Relaxed surfaces of SiC3 (I-42d)

Miller indices refer to the conventional cell with roughly a = 4.0 Å, c = 7.9 Å. A slab's termination, or an adsorbate's site, needn't be the most stable one. Unless it was free, the lattice is the bulk crystal's, which may come from another functional.

A (102) slab (48 C and 16 Si atoms), relaxed in r2SCAN+rVV10:
64
Lattice="4.0283 0 0 0 11.1935 0 0 0 23.8082" pbc="T T F"
C 3.208 1.699 6.921
Si 3.937 0.042 7.003
Si 3.913 8.339 7.023
C 2.827 9.806 7.043
C 3.319 4.23 7.122
C 3.873 2.912 7.371
C 3.105 6.782 7.39
C 3.862 5.54 7.462
Si 2.046 1.353 8.312
C 1.058 5.71 8.29
Si 2.013 4.15 8.367
C 1.966 6.958 8.396
C 1.233 8.343 8.35
C 2.025 9.731 8.387
C 0.842 2.772 8.463
C 1.056 10.978 8.488
C 3.026 9.851 9.652
C 3.238 1.304 9.788
Si 4.017 5.482 9.844
C 2.794 6.899 9.826
Si 4.02 8.292 9.771
C 4.026 11.106 9.773
C 0.009 2.69 9.868
C 3.027 3.932 9.967
C 1.013 2.801 11.088
Si 2.019 1.248 11.178
C 2.014 4.043 11.22
C 1.226 5.443 11.225
C 2.008 6.843 11.224
Si 2.013 9.645 11.187
C 0.796 11.044 11.179
C 1.009 8.084 11.335
C 3.023 6.954 12.473
Si 0.004 2.596 12.63
C 2.81 3.994 12.629
Si 4.027 5.392 12.621
C 4.022 8.195 12.584
C 3.24 9.595 12.583
C 0 10.995 12.589
C 3.027 1.043 12.72
C 1.013 11.106 13.842
C 2.023 1.154 13.941
C 1.224 2.54 14.021
C 2.012 3.932 14.035
Si 2.006 6.746 14.037
C 0.78 8.139 13.982
Si 2.003 9.556 13.964
C 1.012 5.187 14.156
C 2.856 1.072 15.345
C 3.07 4.06 15.321
C 0.011 5.307 15.421
C 3.98 8.08 15.412
Si 4.028 10.888 15.441
Si 0.031 2.492 15.496
C 3.247 6.695 15.458
C 3.072 9.328 15.518
C 1.848 9.497 16.346
C 1.859 0.932 16.437
C 1.09 8.255 16.418
C 1.305 10.808 16.687
Si 1.923 3.802 16.805
C 0.813 5.231 16.766
Si 1.899 6.699 16.786
C 1.194 2.146 16.888

A (102) slab (72 C and 24 Si atoms), relaxed in r2SCAN+rVV10 with the first 32 atoms held:
96
Lattice="4.0283 0 0 0 11.1935 0 0 0 29.4014" pbc="T T F"
C 3.021 6.95 12.453
Si 0 2.596 12.603
C 2.805 3.996 12.603
Si 0 5.395 12.603
C 0 8.193 12.603
C 3.237 9.592 12.603
C 0 10.992 12.603
C 3.021 1.042 12.753
C 1.007 11.097 13.851
C 2.014 1.147 14.002
C 1.223 2.546 14.002
C 2.014 3.945 14.002
Si 2.014 6.744 14.002
C 0.791 8.143 14.002
Si 2.014 9.542 14.002
C 1.007 5.189 14.152
C 3.021 4.05 15.25
C 2.805 1.096 15.4
Si 0 2.495 15.4
C 0 5.294 15.4
C 3.237 6.693 15.4
C 0 8.092 15.4
Si 0 10.891 15.4
C 3.021 9.336 15.55
C 1.007 8.197 16.648
C 2.014 1.046 16.798
Si 2.014 3.844 16.798
C 0.791 5.243 16.798
Si 2.014 6.643 16.798
C 2.014 9.441 16.798
C 1.223 10.84 16.798
C 1.007 2.289 16.948
C 3.205 1.694 6.922
Si 3.938 0.039 7.009
Si 3.914 8.343 7.026
C 3.321 4.227 7.112
C 2.822 9.808 7.05
C 3.871 2.909 7.366
C 3.106 6.783 7.381
C 3.862 5.54 7.453
Si 2.045 1.349 8.318
C 1.06 5.71 8.279
Si 2.014 4.148 8.356
C 1.968 6.959 8.39
C 1.232 8.344 8.354
C 2.024 9.731 8.397
C 0.841 2.77 8.457
C 1.054 10.976 8.498
C 3.026 9.851 9.663
C 3.238 1.303 9.797
Si 4.017 5.482 9.831
C 2.794 6.9 9.815
Si 4.021 8.294 9.778
C 4.027 11.104 9.782
C 0.011 2.688 9.859
C 3.028 3.931 9.954
C 1.016 2.8 11.074
Si 2.02 1.244 11.193
C 2.016 4.044 11.203
C 1.229 5.445 11.213
C 2.013 6.846 11.211
Si 2.017 9.645 11.202
C 0.796 11.044 11.192
C 1.01 8.087 11.341
C 3.024 1.152 18.061
C 4.027 2.394 18.191
C 3.243 3.794 18.189
C 0.002 5.195 18.198
Si 0.006 7.995 18.208
C 2.81 9.389 18.209
Si 0.002 10.787 18.199
C 3.03 6.439 18.328
C 1.014 5.308 19.448
C 2.025 6.551 19.542
Si 2.006 0.946 19.624
C 0.78 2.339 19.586
Si 2.003 3.757 19.57
C 1.224 7.937 19.605
C 2.013 9.328 19.619
C 1.012 10.582 19.738
C 2.855 6.469 20.944
C 3.068 9.456 20.903
C 3.246 0.895 21.047
C 3.982 2.28 21.011
Si 4.028 5.091 21.046
C 0.01 10.702 21.005
C 3.074 3.529 21.122
Si 0.031 7.89 21.084
C 1.848 3.699 21.949
C 1.092 2.456 22.02
C 1.857 6.33 22.035
C 1.307 5.012 22.289
Si 1.899 0.896 22.375
Si 1.924 9.2 22.392
C 0.808 10.625 22.351
C 1.191 7.545 22.479
